Relaxed structures: AuAlSiSe4

In AuAlSiSe4, every Si atom was replaced by Ge or Sn. Each began in the structure of AuAlSiSe4, and the atoms and the lattice relaxed within its symmetry.

AuAlSiSe4 (I-4), relaxed in LDA (VASP):
{"group": "I-4", "cell": {"a": 5.529, "c": 10.419}, "sites": [["Al", "2d", 0, 0.5, 0.75], ["Au", "2a", 0, 0, 0], ["Se", "8g", 0.211, 0.2475, 0.3633], ["Si", "2b", 0, 0, 0.5]]}

AuAlSiSe4 (I-4), relaxed in MS2 (VASP):
{"group": "I-4", "cell": {"a": 5.637, "c": 10.487}, "sites": [["Al", "2d", 0, 0.5, 0.75], ["Au", "2a", 0, 0, 0], ["Se", "8g", 0.2171, 0.2371, 0.3664], ["Si", "2b", 0, 0, 0.5]]}

AuAlSiSe4 (I-4), relaxed in HISS (our DFT code):
{"group": "I-4", "cell": {"a": 5.669, "c": 10.441}, "sites": [["Al", "2d", 0, 0.5, 0.75], ["Au", "2a", 0, 0, 0], ["Se", "8g", 0.2179, 0.2314, 0.3669], ["Si", "2b", 0, 0, 0.5]]}

AuAlGeSe4 (I-4), relaxed in LDA (VASP):
{"group": "I-4", "cell": {"a": 5.575, "c": 10.519}, "sites": [["Al", "2d", 0, 0.5, 0.75], ["Au", "2a", 0, 0, 0], ["Ge", "2b", 0, 0, 0.5], ["Se", "8g", 0.2181, 0.255, 0.3598]]}

AuAlGeSe4 (I-4), relaxed in MS2 (VASP):
{"group": "I-4", "cell": {"a": 5.701, "c": 10.602}, "sites": [["Al", "2d", 0, 0.5, 0.75], ["Au", "2a", 0, 0, 0], ["Ge", "2b", 0, 0, 0.5], ["Se", "8g", 0.2262, 0.2446, 0.3628]]}

AuAlSnSe4 (I-4), relaxed in PBEsol (our DFT code):
{"group": "I-4", "cell": {"a": 5.777, "c": 10.84}, "sites": [["Al", "2d", 0, 0.5, 0.75], ["Au", "2a", 0, 0, 0], ["Se", "8g", 0.2384, 0.2601, 0.3555], ["Sn", "2b", 0, 0, 0.5]]}

AuAlSnSe4 (I-4), relaxed in r2SCAN (our DFT code):
{"group": "I-4", "cell": {"a": 5.88, "c": 10.895}, "sites": [["Al", "2d", 0, 0.5, 0.75], ["Au", "2a", 0, 0, 0], ["Se", "8g", 0.2434, 0.2491, 0.3582], ["Sn", "2b", 0, 0, 0.5]]}

AuAlSnSe4 (I-4), relaxed in LDA (VASP):
{"group": "I-4", "cell": {"a": 5.7, "c": 10.783}, "sites": [["Al", "2d", 0, 0.5, 0.75], ["Au", "2a", 0, 0, 0], ["Se", "8g", 0.2355, 0.264, 0.3544], ["Sn", "2b", 0, 0, 0.5]]}

AuAlSnSe4 (I-4), relaxed in MS2 (VASP):
{"group": "I-4", "cell": {"a": 5.847, "c": 10.84}, "sites": [["Al", "2d", 0, 0.5, 0.75], ["Au", "2a", 0, 0, 0], ["Se", "8g", 0.2441, 0.2519, 0.3582], ["Sn", "2b", 0, 0, 0.5]]}

AuAlSnSe4 (I-4), relaxed in HISS (our DFT code):
{"group": "I-4", "cell": {"a": 5.865, "c": 10.828}, "sites": [["Al", "2d", 0, 0.5, 0.75], ["Au", "2a", 0, 0, 0], ["Se", "8g", 0.2426, 0.245, 0.3593], ["Sn", "2b", 0, 0, 0.5]]}

AuAlGeSe4 (I-4), held on the lattice of AuAlSiSe4, relaxed in HSE06 (our DFT code):
{"group": "I-4", "cell": {"a": 5.698, "c": 10.483}, "sites": [["Al", "2d", 0, 0.5, 0.75], ["Au", "2a", 0, 0, 0], ["Ge", "2b", 0, 0, 0.5], ["Se", "8g", 0.2226, 0.2428, 0.3618]]}

AuAlGeSe4 (I-4), held on the lattice of AuAlSiSe4, relaxed in PBEsol (our DFT code):
{"group": "I-4", "cell": {"a": 5.59, "c": 10.463}, "sites": [["Al", "2d", 0, 0.5, 0.75], ["Au", "2a", 0, 0, 0], ["Ge", "2b", 0, 0, 0.5], ["Se", "8g", 0.2171, 0.2552, 0.359]]}

AuAlGeSe4 (I-4), held on the lattice of AuAlSiSe4, relaxed in r2SCAN (our DFT code):
{"group": "I-4", "cell": {"a": 5.693, "c": 10.475}, "sites": [["Al", "2d", 0, 0.5, 0.75], ["Au", "2a", 0, 0, 0], ["Ge", "2b", 0, 0, 0.5], ["Se", "8g", 0.2225, 0.2443, 0.3615]]}

AuAlGeSe4 (I-4), held on the lattice of AuAlSiSe4, relaxed in LDA (VASP):
{"group": "I-4", "cell": {"a": 5.529, "c": 10.419}, "sites": [["Al", "2d", 0, 0.5, 0.75], ["Au", "2a", 0, 0, 0], ["Ge", "2b", 0, 0, 0.5], ["Se", "8g", 0.215, 0.258, 0.3583]]}

AuAlGeSe4 (I-4), held on the lattice of AuAlSiSe4, relaxed in MS2 (VASP):
{"group": "I-4", "cell": {"a": 5.637, "c": 10.486}, "sites": [["Al", "2d", 0, 0.5, 0.75], ["Au", "2a", 0, 0, 0], ["Ge", "2b", 0, 0, 0.5], ["Se", "8g", 0.2224, 0.2488, 0.361]]}
